Relaxed surfaces of SrBa2Ge2O7 (I4/mmm)

Miller indices refer to the conventional cell with roughly a = 3.9 Å, c = 21.1 Å. A slab's termination, or an adsorbate's site, needn't be the most stable one. Unless it was free, the lattice is the bulk crystal's, which may come from another functional.

A (001) slab (4 Ba, 4 Ge, 14 O and 2 Sr atoms), relaxed in r2SCAN:
24
Lattice="3.9093 0 0 0 3.9093 0 0 0 33.68" pbc="T T F"
O 0 0 7.917
Ba 1.955 1.955 7.902
Ge 0 0 9.778
O 1.955 0 9.811
O 0 1.955 9.811
O 0 0 11.662
Sr 1.955 1.955 11.665
Ge 0 0 13.542
O 1.955 0 13.51
O 0 1.955 13.51
O 0 0 15.422
Ba 1.955 1.955 15.426
Ba 0 0 18.254
O 1.955 1.955 18.258
Ge 1.955 1.955 20.138
O 1.955 0 20.17
O 0 1.955 20.17
Sr 0 0 22.015
O 1.955 1.955 22.018
O 1.955 0 23.869
O 0 1.955 23.869
Ge 1.955 1.955 23.902
Ba 0 0 25.778
O 1.955 1.955 25.763

A (001) slab (6 Ba, 6 Ge, 21 O and 3 Sr atoms), relaxed in r2SCAN with the first 12 atoms held:
36
Lattice="3.9093 0 0 0 3.9093 0 0 0 44.034" pbc="T T F"
Ba 0 0 18.254
O 1.955 1.955 18.257
Ge 1.955 1.955 20.136
O 1.955 0 20.169
O 0 1.955 20.169
Sr 0 0 22.017
O 1.955 1.955 22.017
O 1.955 0 23.865
O 0 1.955 23.865
Ge 1.955 1.955 23.898
Ba 0 0 25.78
O 1.955 1.955 25.777
O 0 0 7.917
Ba 1.955 1.955 7.902
Ge 0 0 9.778
O 1.955 0 9.811
O 0 1.955 9.811
O 0 0 11.662
Sr 1.955 1.955 11.665
Ge 0 0 13.542
O 1.955 0 13.51
O 0 1.955 13.51
O 0 0 15.422
Ba 1.955 1.955 15.426
O 0 0 28.612
Ba 1.955 1.955 28.608
Ge 0 0 30.492
O 1.955 0 30.524
O 0 1.955 30.524
O 0 0 32.372
Sr 1.955 1.955 32.369
O 1.955 0 34.223
O 0 1.955 34.223
Ge 0 0 34.256
O 0 0 36.117
Ba 1.955 1.955 36.132
